Relaxed crystal structures

Ca2Ni3 (P4332), relaxed in r2SCAN:
{"group": "P4_332", "cell": {"a": 7.174}, "sites": [["Ca", "8c", 1.0082, 1.0082, 1.0082], ["Ni", "12d", 0.125, 0.4006, 0.8494]]}

Ca3Ni5 (P63/mmc), relaxed in r2SCAN:
{"group": "P6_3/mmc", "cell": {"a": 4.941, "c": 12.7}, "sites": [["Ca", "4e", 0, 0, 0.1178], ["Ca", "2d", "1/3", "2/3", 0.75], ["Ni", "6g", 0.5, 0, 0], ["Ni", "4f", "1/3", "2/3", 0.1578]]}

Ca5Ni9 (R3m), relaxed in r2SCAN:
{"group": "R3m", "cell": {"a": 4.988, "c": 31.333}, "sites": [["Ca", "3a", 0, 0, 0.0478], ["Ca", "3a", 0, 0, 0.1554], ["Ca", "3a", 0, 0, 0.2521], ["Ca", "3a", 0, 0, 0.9505], ["Ca", "3a", 0, 0, 0.4351], ["Ni", "3a", 0, 0, 0.7324], ["Ni", "3a", 0, 0, 0.8064], ["Ni", "3a", 0, 0, 0.6021], ["Ni", "9b", 0.5004, 0.4996, 0.0023], ["Ni", "9b", 0.497, 0.503, 0.2017]]}

Ca7Ni13 (P-6m2), relaxed in r2SCAN:
{"group": "P-6m2", "cell": {"a": 5.003, "c": 14.552}, "sites": [["Ca", "1c", "1/3", "2/3", 0], ["Ca", "2g", 0, 0, 0.1149], ["Ca", "2g", 0, 0, 0.3223], ["Ca", "2i", "2/3", "1/3", 0.3925], ["Ni", "2i", "2/3", "1/3", 0.0799], ["Ni", "2h", "1/3", "2/3", 0.3572], ["Ni", "6n", 0.497, 0.503, 0.2134], ["Ni", "3k", 0.1696, 0.8304, 0.5]]}

CaNi2 (I41/amd), relaxed in r2SCAN:
{"group": "I4_1/amd", "origin": 1, "cell": {"a": 4.002, "c": 13.288}, "sites": [["Ca", "4a", 0, 0, 0], ["Ni", "8e", 0, 0, 0.4151]]}

Ca3Ni4 (P-6m2), relaxed in r2SCAN:
{"group": "P-6m2", "cell": {"a": 8.977, "c": 4.03}, "sites": [["Ca", "3k", 0.2068, 0.7932, 0.5], ["Ca", "3j", 0.8395, 0.1605, 0], ["Ni", "1c", "1/3", "2/3", 0], ["Ni", "1e", "2/3", "1/3", 0], ["Ni", "3j", 0.4888, 0.5112, 0], ["Ni", "3k", 0.5736, 0.4264, 0.5]]}

Ca7Ni13 (Cmcm), relaxed in r2SCAN:
{"group": "Cmcm", "cell": {"a": 35.13, "b": 7.151, "c": 5.01}, "sites": [["Ca", "4c", 0, 0.3744, 0.25], ["Ca", "8g", 0.0716, 0.1224, 0.25], ["Ca", "8g", 0.1419, 0.3667, 0.25], ["Ca", "8g", 0.2221, 0.1464, 0.25], ["Ni", "4a", 0, 0, 0], ["Ni", "8e", 0.4287, 0, 0], ["Ni", "8e", 0.1458, 0, 0], ["Ni", "8e", 0.292, 0, 0], ["Ni", "8g", 0.0358, 0.7499, 0.25], ["Ni", "8g", 0.1073, 0.752, 0.25], ["Ni", "8g", 0.1783, 0.7519, 0.25]]}

Ca7Ni13 (Pmna), relaxed in r2SCAN:
{"group": "Pmna", "cell": {"a": 5.009, "b": 35.007, "c": 7.171}, "sites": [["Ca", "4h", 0, 0.0436, 0.4039], ["Ca", "4h", 0, 0.0973, 0.895], ["Ca", "4h", 0, 0.1783, 0.1161], ["Ca", "4h", 0, 0.2487, 0.8723], ["Ca", "4h", 0, 0.3204, 0.1246], ["Ca", "4h", 0, 0.3922, 0.8752], ["Ca", "4h", 0, 0.4641, 0.1248], ["Ni", "2a", 0, 0, 0], ["Ni", "2c", 0.5, 0.5, 0], ["Ni", "4g", 0.25, 0.9746, 0.25], ["Ni", "4g", 0.25, 0.1126, 0.25], ["Ni", "4g", 0.25, 0.8258, 0.25], ["Ni", "4g", 0.25, 0.249, 0.25], ["Ni", "4g", 0.25, 0.6795, 0.25], ["Ni", "4g", 0.25, 0.3923, 0.25], ["Ni", "4g", 0.25, 0.5359, 0.25], ["Ni", "4h", 0, 0.1417, 0.5026], ["Ni", "4h", 0, 0.213, 0.5022], ["Ni", "4h", 0, 0.2846, 0.5001], ["Ni", "4h", 0, 0.3563, 0.4997], ["Ni", "4h", 0, 0.4282, 0.5002]]}
